Relaxed structures from a DFT study of these cases:
- an In vacancy near the interface of amorphous HfO2 on amorphous In3GaZn2O8
- an In vacancy with added H near the interface of amorphous HfO2 on amorphous In3GaZn2O8

They can include metastable forms and reference structures, such as a clean host or a free molecule. Learned potentials proposed many of the starting structures, and made any amorphous part.

A periodic cell (Ga10HHf40In29O160Zn20, charge -1, net moment 1 μB), relaxed in r2SCAN:
260
Lattice="11 0 0 0 11 0 0 0 26.6804" pbc="T T T"
O 4.336 5.736 0.322
In 1.713 9.246 0.254
O 5.056 0.003 0.502
Ga 0.827 4.079 0.742
O 3.461 8.254 0.716
O 10.496 5.391 0.914
In 9.608 1.831 0.953
Zn 5.061 1.863 1.087
O 0.386 7.785 1.125
O 6.996 5.284 1.422
Zn 6.886 7.368 1.408
O 7.392 9.657 1.476
O 8.832 7.331 1.574
In 9.584 9.384 1.787
O 0.569 2.609 1.912
In 4.857 9.497 1.945
O 0.671 10.223 1.876
In 1.87 0.956 1.965
O 1.927 5.048 1.983
In 3.64 6.498 2.103
Zn 7.2 0.403 2.311
In 8.87 5.253 2.345
O 3.56 2.152 2.422
Zn 5.917 4.099 2.447
Ga 0.714 6.45 2.405
O 9.21 0.402 2.483
O 6.419 2.258 2.519
O 5.372 7.597 2.747
O 9.125 3.186 2.766
O 3.109 10.404 2.898
Zn 3.013 3.793 3.301
O 2.096 7.349 3.278
O 4.59 5.006 3.446
O 5.757 10.689 3.55
O 10.489 5.917 3.667
In 1.496 9.259 3.661
Zn 4.211 0.833 3.836
O 10.229 9.077 3.871
Zn 7.739 2.423 3.995
In 10.98 3.37 3.994
O 7.866 5.602 4.237
O 0.665 1.262 4.251
In 9.916 0.114 4.52
In 5.756 6.56 4.647
In 9.221 7.362 4.684
O 1.845 3.936 4.795
O 7.262 8.085 4.868
O 7.976 0.67 4.968
In 6.611 9.928 5.344
O 3.46 1.319 5.49
O 9.754 3.623 5.636
O 3.81 6.88 5.628
O 7.021 3.067 5.703
O 1.82 9.361 5.701
Ga 8.047 4.635 5.867
In 1.504 1.141 6.225
In 2.616 5.225 6.26
O 4.695 9.696 6.31
O 6.282 5.491 6.354
Ga 3.306 8.453 6.43
O 10.63 0.04 6.513
O 9.892 7.946 6.55
Ga 4.205 0.387 6.911
Zn 5.474 3.551 6.903
In 7.59 1.405 7.01
Zn 0.325 9.169 6.975
O 7.403 10.331 7.237
O 5.522 1.518 7.442
O 8.814 5.336 7.415
O 0.984 5.516 7.451
O 3.799 4.176 7.553
In 10.546 3.98 7.664
O 0.844 2.266 7.91
Ga 9.103 7.077 7.938
O 2.699 0.32 7.951
O 9.06 2.308 8.104
Zn 6.287 6.096 8.139
O 2.708 8.088 8.116
In 10.313 0.581 8.568
O 7.5 7.585 8.716
O 6.362 3.987 8.753
O 0.482 9.788 8.835
Zn 1.397 6.774 8.915
In 7.018 9.674 9.155
Zn 2.18 1.98 9.306
O 10.382 7.037 9.272
Zn 5.379 1.212 9.455
In 2.615 9.678 9.515
In 4.406 4.436 9.615
O 7.252 1.102 9.7
O 5.243 6.354 9.732
O 9.063 10.045 9.743
O 4.826 10.286 9.681
In 8.02 3.373 9.765
O 10.028 4.263 9.784
O 4.002 2.408 9.914
O 2.656 5.701 10.145
H 3.27 6.448 10.293
Ga 10.505 8.809 10.26
O 10.482 1.219 10.519
O 1.358 8.091 10.61
O 2.367 0.353 10.841
Ga 9.748 5.942 10.787
In 6.804 7.034 10.989
O 1.704 2.988 11.114
O 7.966 5.281 11.157
O 6.604 9.105 11.192
In 8.556 0.583 11.252
O 9.132 7.683 11.32
In 10.65 3.072 11.58
Ga 5.086 10.093 11.641
O 8.52 2.707 11.746
Zn 0.755 0.378 11.882
In 3.606 1.965 11.98
O 4.088 4.121 12.041
O 3.273 9.589 12.007
In 2.086 4.864 12.064
O 10.909 5.263 12.12
O 10.845 9.68 12.068
O 5.445 0.888 12.25
O 5.482 6.791 12.639
In 1.469 8.324 12.707
Zn 8.089 4.249 12.902
O 10.826 1.538 13.142
In 9.176 8.8 13.091
O 8.122 10.739 13.051
Ga 5.034 5.148 13.226
O 2.288 6.474 13.431
O 2.632 1.077 13.592
O 5.264 9.834 13.704
O 6.413 4.061 13.758
O 1.251 3.912 13.894
O 10.757 7.542 13.852
Zn 5.914 8.018 14.049
Hf 6.39 0.414 14.215
O 7.789 7.892 14.235
Zn 3.356 10.346 14.216
O 9.275 4.668 14.373
Hf 0.108 5.657 14.361
Zn 9.778 0.732 14.649
Hf 1.191 2.064 14.688
O 2.245 8.752 14.728
O 4.345 5.292 14.974
O 5.225 1.934 15.084
O 8.094 0.453 15.407
Hf 3.135 6.959 15.373
O 0.482 10.963 15.362
Zn 8.374 6.746 15.575
O 10.423 2.449 15.657
Hf 5.845 3.908 15.734
O 4.893 7.965 15.713
O 1.547 5.833 15.95
O 2.465 2.413 16.229
O 3.128 10.75 16.241
O 5.876 10.777 16.197
O 7 5.461 16.345
O 10.068 5.987 16.251
O 7.517 2.828 16.367
Hf 9.278 3.916 16.386
Hf 1.393 9.756 16.613
Hf 4.351 1.224 16.823
O 7.639 7.933 17.091
Hf 5.819 8.946 17.205
Hf 7.797 0.939 17.318
O 4.695 3.418 17.325
O 2.519 7.827 17.338
O 10.813 8.311 17.377
O 0.128 4.109 17.612
Hf 0.656 6.449 17.693
O 9.488 10.691 17.656
Hf 2.011 3.337 17.913
O 8.638 4.662 18.202
O 5.948 1.291 18.314
O 9.239 2.071 18.279
Hf 7.093 6.033 18.324
Hf 9.049 8.822 18.332
O 5.306 7.399 18.444
O 4.489 9.913 18.534
O 7.238 10.043 18.537
O 1.31 10.681 18.455
O 3.369 1.908 18.668
O 2.196 5.178 18.763
O 0.9 2.139 19.13
Hf 10.495 0.562 19.221
O 5.988 4.831 19.332
Hf 3.583 8.149 19.326
Hf 5.24 3.017 19.416
Hf 10.041 3.673 19.427
O 10.677 5.869 19.521
O 8.355 7.19 19.496
O 1.458 7.713 19.745
O 10.011 9.492 20.004
Hf 5.92 10.722 20.039
Hf 2.511 0.666 20.059
O 6.819 2.444 20.503
O 4.518 1.047 20.722
O 9.831 1.931 20.717
O 8.711 4.5 20.734
Hf 1.519 5.776 20.655
O 3.612 6.617 20.675
O 2.727 9.694 20.722
O 5.122 9.073 20.936
O 0.655 0.178 20.999
O 0.48 3.991 21.049
O 4.282 3.703 21.126
Hf 9.291 6.347 21.137
Hf 0.706 9.075 21.189
O 7.353 10.697 21.396
O 2.303 1.925 21.698
O 0.091 6.978 21.903
Hf 7.479 3.485 21.989
Hf 0.325 2.14 22.068
O 8.027 7.618 22.094
Hf 4.393 5.497 22.2
O 6.405 5.209 22.377
O 2.257 5.632 22.548
Hf 4.143 2.152 22.631
Hf 3.913 9.132 22.568
Hf 8.204 9.533 22.659
O 1.962 8.56 22.82
O 10.218 9.406 22.798
O 4.18 0.033 23.108
O 8.845 5.369 23.09
O 6.179 2.362 23.253
O 8.883 2.612 23.278
O 4.805 7.366 23.282
O 4.033 4.056 23.616
O 0.606 0.666 23.724
O 0.427 3.244 23.812
Hf 7.247 6.594 23.797
Hf 1.34 6.869 23.822
O 7.264 8.657 24.264
O 8.608 10.922 24.253
Hf 9.719 4.199 24.535
O 3.205 1.843 24.55
Hf 7.517 1.706 24.673
Hf 10.499 10.251 24.688
O 6.123 0.19 24.913
O 10.921 5.905 24.907
O 3.737 9.199 24.857
O 5.75 5.783 24.997
O 2.791 6.302 25.055
Hf 4.115 0.121 25.246
O 0.571 8.502 25.239
Hf 1.166 1.895 25.264
O 8.044 3.506 25.497
O 8.386 6.277 25.495
Hf 3.858 4.307 25.587
Hf 4.476 7.377 25.58
Hf 7.266 9.896 26.074
O 10.83 0.575 26.197
O 10.593 3.126 26.2
O 9.275 9.151 26.221
O 2.165 3.507 26.283
Zn 6.754 4.682 26.297
O 5.286 3.138 26.356
Hf 10.015 7.109 26.353
O 2.373 0.31 26.498
O 7.92 0.96 26.634
O 6.03 8.286 26.556

A periodic cell (Ga10HHf40In29O160Zn20, charge -2), relaxed in r2SCAN:
260
Lattice="11 0 0 0 11 0 0 0 26.6804" pbc="T T T"
O 4.337 5.729 0.318
In 1.713 9.245 0.252
O 5.053 0.004 0.502
Ga 0.826 4.079 0.739
O 3.459 8.25 0.712
O 10.493 5.388 0.91
In 9.604 1.832 0.954
Zn 5.06 1.867 1.085
O 0.385 7.782 1.122
O 6.993 5.281 1.421
Zn 6.885 7.367 1.407
O 7.395 9.653 1.468
O 8.83 7.327 1.564
In 9.581 9.38 1.786
O 0.563 2.611 1.908
In 4.854 9.495 1.942
O 0.669 10.22 1.871
In 1.86 0.957 1.983
O 1.925 5.046 1.977
In 3.641 6.492 2.098
Zn 7.201 0.404 2.301
In 8.868 5.253 2.345
O 3.555 2.158 2.408
Ga 0.713 6.448 2.401
O 9.208 0.401 2.483
O 6.415 2.259 2.523
Zn 5.925 4.103 2.467
O 5.369 7.594 2.74
O 9.119 3.184 2.76
O 3.108 10.404 2.893
Zn 3.016 3.788 3.313
O 2.098 7.346 3.268
O 4.587 5.009 3.449
O 5.765 10.687 3.534
O 10.487 5.919 3.662
In 1.493 9.253 3.656
Zn 4.226 0.836 3.82
O 10.223 9.074 3.862
Zn 7.739 2.42 4.005
In 10.977 3.371 3.995
O 0.669 1.259 4.233
O 7.861 5.603 4.228
In 9.914 0.111 4.523
In 5.745 6.576 4.655
In 9.22 7.359 4.692
O 1.837 3.957 4.79
O 7.263 8.094 4.845
O 7.974 0.671 4.977
In 6.617 9.934 5.343
O 3.47 1.36 5.454
O 9.746 3.625 5.625
O 3.804 6.903 5.628
O 7.013 3.07 5.705
O 1.806 9.348 5.686
Ga 8.037 4.639 5.864
In 1.509 1.146 6.214
In 2.607 5.249 6.263
O 6.286 5.506 6.349
O 4.691 9.71 6.261
Ga 3.3 8.477 6.444
O 10.627 0.05 6.502
O 9.883 7.967 6.547
Ga 4.204 0.402 6.871
Zn 5.467 3.554 6.912
In 7.571 1.405 7.034
Zn 0.329 9.18 6.98
O 7.374 10.331 7.25
O 5.506 1.525 7.443
O 8.826 5.357 7.389
O 3.809 4.222 7.546
O 0.978 5.542 7.454
In 10.543 3.996 7.665
O 2.684 0.282 7.861
O 0.836 2.284 7.882
Ga 9.099 7.093 7.939
O 9.053 2.324 8.093
Zn 6.288 6.091 8.147
O 2.696 8.132 8.127
In 10.31 0.598 8.563
O 6.369 4.014 8.742
O 7.492 7.589 8.708
O 0.446 9.8 8.829
Zn 1.401 6.803 8.925
In 6.987 9.665 9.172
Zn 2.13 1.962 9.311
O 10.37 7.046 9.274
Zn 5.343 1.186 9.473
In 4.398 4.448 9.626
In 2.588 9.73 9.556
O 7.227 1.139 9.69
O 5.246 6.362 9.741
O 9.032 10.051 9.744
O 4.796 10.271 9.702
In 8.011 3.377 9.771
O 10.013 4.279 9.778
O 3.992 2.433 9.87
O 2.666 5.737 10.154
H 3.287 6.479 10.293
Ga 10.49 8.823 10.263
O 10.424 1.251 10.505
O 1.344 8.11 10.591
O 2.262 0.492 10.667
Ga 9.745 5.954 10.792
In 6.804 7.034 11.004
O 1.682 3.068 11.118
In 8.527 0.593 11.239
O 7.965 5.285 11.161
O 6.579 9.097 11.206
O 9.121 7.692 11.325
In 10.642 3.086 11.578
Ga 5.012 10.011 11.683
Zn 0.756 0.384 11.825
O 8.505 2.72 11.757
In 3.541 1.914 11.905
O 4.092 4.102 12.031
In 2.096 4.882 12.074
O 10.895 5.277 12.133
O 10.853 9.688 12.059
O 5.389 0.837 12.245
O 3.316 9.428 12.182
O 5.53 6.747 12.673
In 1.529 8.335 12.69
Zn 8.091 4.264 12.908
O 8.141 10.758 13.049
O 10.838 1.539 13.123
In 9.201 8.81 13.097
Ga 5.04 5.106 13.225
O 2.283 6.467 13.458
O 2.619 1.065 13.573
O 6.422 4.023 13.771
O 10.786 7.557 13.845
O 5.345 9.828 13.784
O 1.246 3.922 13.913
Zn 5.934 7.996 14.063
Zn 3.357 10.288 14.124
Hf 6.398 0.426 14.2
O 7.818 7.901 14.246
O 9.265 4.697 14.385
Hf 0.119 5.673 14.361
Zn 9.774 0.742 14.609
Hf 1.198 2.063 14.667
O 2.215 8.721 14.811
O 4.351 5.269 14.975
O 5.218 1.93 15.101
O 8.106 0.454 15.402
Hf 3.142 6.945 15.388
O 0.475 10.972 15.364
O 10.417 2.453 15.639
Zn 8.382 6.728 15.565
Hf 5.841 3.896 15.741
O 4.905 7.943 15.732
O 1.559 5.82 15.971
O 2.459 2.394 16.23
O 3.148 10.736 16.217
O 5.915 10.799 16.241
O 7 5.455 16.348
O 10.08 5.988 16.263
O 7.52 2.824 16.38
Hf 9.284 3.911 16.38
Hf 1.406 9.759 16.575
Hf 4.352 1.207 16.822
O 7.645 7.927 17.093
Hf 5.829 8.949 17.205
Hf 7.793 0.925 17.308
O 4.684 3.419 17.336
O 2.548 7.791 17.383
O 10.829 8.306 17.382
O 0.131 4.097 17.616
Hf 0.662 6.443 17.699
O 9.491 10.68 17.653
Hf 2.016 3.326 17.908
O 8.642 4.653 18.206
O 5.953 1.292 18.333
O 9.248 2.057 18.282
Hf 7.097 6.028 18.32
Hf 9.06 8.812 18.326
O 5.324 7.403 18.46
O 4.492 9.908 18.547
O 1.324 10.675 18.457
O 7.248 10.031 18.554
O 3.371 1.899 18.671
O 2.198 5.162 18.778
O 0.904 2.132 19.133
Hf 10.505 0.55 19.212
O 5.992 4.827 19.334
Hf 3.575 8.137 19.301
Hf 5.238 3.012 19.413
Hf 10.042 3.658 19.423
O 10.679 5.856 19.528
O 8.363 7.18 19.496
O 1.448 7.7 19.758
O 10.016 9.483 20.005
Hf 5.938 10.729 20.046
Hf 2.518 0.649 20.051
O 6.816 2.445 20.514
O 4.522 1.045 20.729
O 9.838 1.915 20.718
O 8.717 4.488 20.74
Hf 1.518 5.764 20.656
O 3.614 6.62 20.675
O 2.74 9.675 20.722
O 0.665 0.166 20.999
O 5.159 9.093 20.972
O 4.278 3.702 21.125
O 0.479 3.98 21.057
Hf 9.292 6.337 21.134
Hf 0.71 9.066 21.188
O 7.38 10.72 21.397
O 2.307 1.916 21.695
O 0.086 6.969 21.913
Hf 7.477 3.485 21.993
Hf 0.332 2.129 22.061
O 8.031 7.614 22.093
Hf 4.391 5.496 22.192
O 6.403 5.211 22.373
O 2.258 5.628 22.549
Hf 4.14 2.149 22.626
Hf 3.919 9.131 22.563
Hf 8.204 9.532 22.653
O 1.961 8.556 22.822
O 10.216 9.403 22.8
O 4.174 0.032 23.112
O 8.838 5.361 23.094
O 6.176 2.363 23.26
O 8.878 2.607 23.283
O 4.803 7.36 23.287
O 4.032 4.055 23.613
O 0.609 0.659 23.727
O 0.424 3.234 23.81
Hf 7.244 6.594 23.794
Hf 1.337 6.867 23.818
O 7.258 8.657 24.259
O 8.604 10.918 24.256
Hf 9.72 4.191 24.531
O 3.204 1.845 24.551
Hf 7.513 1.706 24.675
Hf 10.496 10.247 24.687
O 6.121 0.187 24.913
O 10.917 5.9 24.905
O 3.737 9.197 24.859
O 5.75 5.778 24.996
O 2.788 6.298 25.056
Hf 4.112 0.12 25.246
O 0.569 8.499 25.238
Hf 1.164 1.89 25.265
O 8.046 3.505 25.502
O 8.381 6.284 25.493
Hf 3.858 4.301 25.581
Hf 4.473 7.372 25.575
Hf 7.265 9.891 26.069
O 10.823 0.573 26.197
O 10.593 3.123 26.197
O 9.274 9.148 26.216
O 5.289 3.129 26.342
O 2.163 3.506 26.278
Zn 6.751 4.678 26.297
Hf 10.013 7.106 26.35
O 2.369 0.309 26.496
O 7.915 0.959 26.637
O 6.027 8.283 26.552

A periodic cell (Ga10HHf40In29O160Zn20, charge +2, net moment 2 μB), relaxed in r2SCAN:
260
Lattice="11 0 0 0 11 0 0 0 26.6804" pbc="T T T"
In 1.713 9.234 0.243
O 4.341 5.732 0.339
O 5.048 0.016 0.514
Ga 0.83 4.074 0.743
O 3.462 8.255 0.741
O 10.509 5.394 0.936
In 9.624 1.822 0.955
Zn 5.05 1.886 1.06
O 0.394 7.788 1.144
O 6.983 5.291 1.437
Zn 6.89 7.374 1.409
O 7.393 9.639 1.476
O 8.838 7.332 1.592
In 9.579 9.394 1.788
In 1.895 0.952 1.902
O 0.574 2.602 1.924
In 4.861 9.504 1.947
O 0.667 10.233 1.877
O 1.934 5.048 1.987
In 3.645 6.511 2.115
Zn 7.183 0.431 2.187
In 8.867 5.256 2.335
O 3.558 2.161 2.397
Ga 0.712 6.441 2.41
O 9.191 0.412 2.506
O 6.389 2.271 2.517
Zn 5.896 4.118 2.464
O 9.115 3.192 2.789
O 5.386 7.611 2.785
O 3.116 10.423 2.907
Zn 2.998 3.793 3.256
O 2.091 7.327 3.327
O 4.575 5.019 3.5
O 5.781 10.708 3.541
In 1.499 9.257 3.624
O 10.492 5.901 3.686
Zn 4.233 0.864 3.806
O 10.225 9.083 3.887
Zn 7.717 2.356 3.959
In 10.962 3.38 3.974
O 7.869 5.643 4.236
O 0.619 1.29 4.298
In 9.916 0.103 4.538
In 5.768 6.575 4.661
In 9.248 7.371 4.696
O 1.843 3.909 4.781
O 7.992 0.663 5.025
O 7.285 8.062 5.051
In 6.617 9.943 5.319
O 3.511 1.422 5.471
O 7.004 3.059 5.672
O 9.754 3.66 5.651
O 3.816 6.937 5.683
O 1.829 9.452 5.672
Ga 8.07 4.603 5.785
In 2.59 5.267 6.136
In 1.527 1.158 6.189
O 6.26 5.406 6.341
O 4.702 9.756 6.33
Ga 3.293 8.543 6.394
O 10.631 0.028 6.579
O 10.055 7.91 6.565
Zn 5.367 3.609 6.784
Ga 4.253 0.48 6.877
In 7.567 1.442 7.01
Zn 0.408 9.222 7.024
O 7.295 10.387 7.283
O 8.759 5.371 7.431
O 0.947 5.462 7.375
O 5.506 1.676 7.485
O 3.765 4.326 7.572
In 10.504 3.942 7.664
O 2.711 0.339 7.864
O 0.81 2.257 7.904
Ga 9.303 7.073 7.958
O 9 2.385 8.131
Zn 6.791 5.969 8.07
O 2.569 8.206 8.096
O 4.96 7.294 8.523
In 10.301 0.657 8.566
Zn 1.457 6.718 8.69
O 7.687 7.535 8.767
O 0.476 9.753 8.984
O 6.243 4.45 9.143
In 6.944 9.531 9.105
Zn 2.102 1.965 9.318
O 10.582 7.121 9.388
Zn 5.369 1.206 9.485
In 2.677 9.868 9.468
In 4.21 4.413 9.629
O 4.867 10.306 9.616
O 4.94 7.264 9.75
O 8.919 10.137 9.716
O 7.203 1.434 9.795
O 9.987 4.322 9.796
O 3.961 2.405 9.864
In 7.957 3.466 9.86
O 2.646 5.964 10.215
Ga 10.273 8.934 10.214
O 10.393 1.215 10.537
H 3.123 6.75 10.545
O 2.288 0.52 10.711
Ga 9.817 5.957 10.82
O 1.662 3.116 11.074
O 6.517 9.055 11.134
In 8.436 0.665 11.264
O 8.044 5.365 11.288
O 9.223 7.769 11.381
O 3.2 8.966 11.442
In 10.647 3.061 11.628
Ga 4.913 9.916 11.608
In 7.167 7.188 11.658
Zn 0.748 0.36 11.816
O 8.547 2.759 11.829
In 3.546 1.897 11.913
O 4.069 4.152 11.938
O 0.113 9.493 11.876
In 2.065 4.861 12.134
O 5.351 0.757 12.189
O 10.938 5.345 12.162
O 5.351 6.784 12.598
In 1.654 8.388 12.838
Zn 8.102 4.237 12.995
O 8.161 10.635 13.014
O 10.825 1.453 13.13
Ga 4.989 5.12 13.213
In 9.361 8.887 13.216
O 2.262 6.473 13.468
O 2.608 0.999 13.562
O 5.104 9.754 13.61
O 6.377 4.057 13.722
O 1.19 3.882 13.903
O 10.841 7.648 13.948
O 7.748 7.671 13.868
Zn 5.824 7.992 14.091
Hf 6.303 0.36 14.203
O 9.297 4.696 14.399
Hf 0.123 5.688 14.407
Zn 3.388 10.42 14.438
Zn 9.743 0.728 14.707
Hf 1.167 2.017 14.699
O 2.35 8.763 14.778
O 5.231 1.905 15.044
O 4.315 5.259 14.955
O 0.445 10.887 15.332
O 8.011 0.43 15.374
Zn 8.31 6.732 15.495
Hf 3.147 6.935 15.454
O 10.403 2.409 15.648
Hf 5.851 3.893 15.726
O 4.923 7.898 15.749
O 1.541 5.804 15.969
O 5.733 10.683 16.077
O 2.453 2.424 16.204
O 10.053 6.025 16.244
O 7.53 2.829 16.33
O 6.982 5.466 16.309
O 3.043 10.796 16.335
Hf 9.288 3.928 16.405
Hf 1.332 9.733 16.689
Hf 4.334 1.241 16.834
O 7.666 7.968 16.972
Hf 5.823 8.948 17.236
Hf 7.814 0.97 17.319
O 4.702 3.395 17.292
O 2.505 7.822 17.333
O 10.81 8.314 17.388
O 0.105 4.106 17.596
O 9.486 10.705 17.637
Hf 0.645 6.443 17.725
Hf 1.985 3.332 17.91
O 8.626 4.667 18.185
O 5.952 1.276 18.262
O 9.222 2.085 18.275
Hf 7.081 6.029 18.309
Hf 9.035 8.826 18.319
O 5.324 7.395 18.445
O 4.49 9.909 18.529
O 7.225 10.043 18.497
O 1.273 10.676 18.475
O 3.359 1.908 18.657
O 2.177 5.164 18.757
O 0.88 2.137 19.122
Hf 10.47 0.564 19.245
O 5.986 4.814 19.296
Hf 5.237 3.007 19.423
Hf 10.03 3.683 19.444
Hf 3.597 8.15 19.38
O 10.664 5.868 19.515
O 8.336 7.2 19.458
O 1.466 7.705 19.739
O 10.001 9.494 19.986
Hf 5.902 10.712 20.043
Hf 2.496 0.675 20.072
O 6.818 2.422 20.48
O 4.51 1.04 20.707
O 9.812 1.946 20.719
O 8.683 4.513 20.719
Hf 1.515 5.772 20.671
O 3.614 6.59 20.672
O 2.709 9.701 20.724
O 5.088 9.055 20.918
O 0.635 0.183 21.005
O 0.467 3.992 21.045
O 4.299 3.696 21.128
Hf 9.273 6.357 21.14
Hf 0.693 9.073 21.194
O 7.345 10.67 21.377
O 2.295 1.93 21.697
O 0.085 6.978 21.889
Hf 7.476 3.465 21.983
Hf 0.313 2.14 22.081
O 8.007 7.62 22.083
Hf 4.396 5.491 22.22
O 6.409 5.193 22.384
Hf 4.139 2.149 22.641
O 2.253 5.629 22.553
Hf 3.897 9.129 22.589
Hf 8.195 9.531 22.667
O 1.951 8.558 22.82
O 10.207 9.405 22.794
O 4.187 0.029 23.107
O 8.858 5.378 23.081
O 6.179 2.349 23.246
O 8.875 2.615 23.283
O 4.796 7.364 23.281
O 4.027 4.048 23.621
O 0.595 0.668 23.72
O 0.423 3.248 23.815
Hf 7.253 6.582 23.801
Hf 1.338 6.863 23.835
O 7.267 8.641 24.271
O 8.601 10.919 24.267
O 3.2 1.833 24.548
Hf 9.71 4.206 24.543
Hf 7.506 1.71 24.686
Hf 10.496 10.251 24.689
O 6.124 0.182 24.923
O 10.925 5.901 24.922
O 3.728 9.194 24.862
O 5.749 5.787 25
O 2.791 6.298 25.066
Hf 4.118 0.117 25.247
O 0.567 8.496 25.241
Hf 1.162 1.901 25.256
O 8.046 3.502 25.511
O 8.396 6.257 25.502
Hf 3.856 4.308 25.594
Hf 4.477 7.372 25.587
Hf 7.271 9.878 26.066
O 10.829 0.577 26.197
O 10.597 3.132 26.207
O 9.28 9.147 26.228
O 5.301 3.136 26.325
O 2.176 3.488 26.3
Zn 6.756 4.686 26.305
Hf 10.02 7.108 26.361
O 2.37 0.295 26.492
O 6.022 8.287 26.565
O 7.907 0.954 26.668
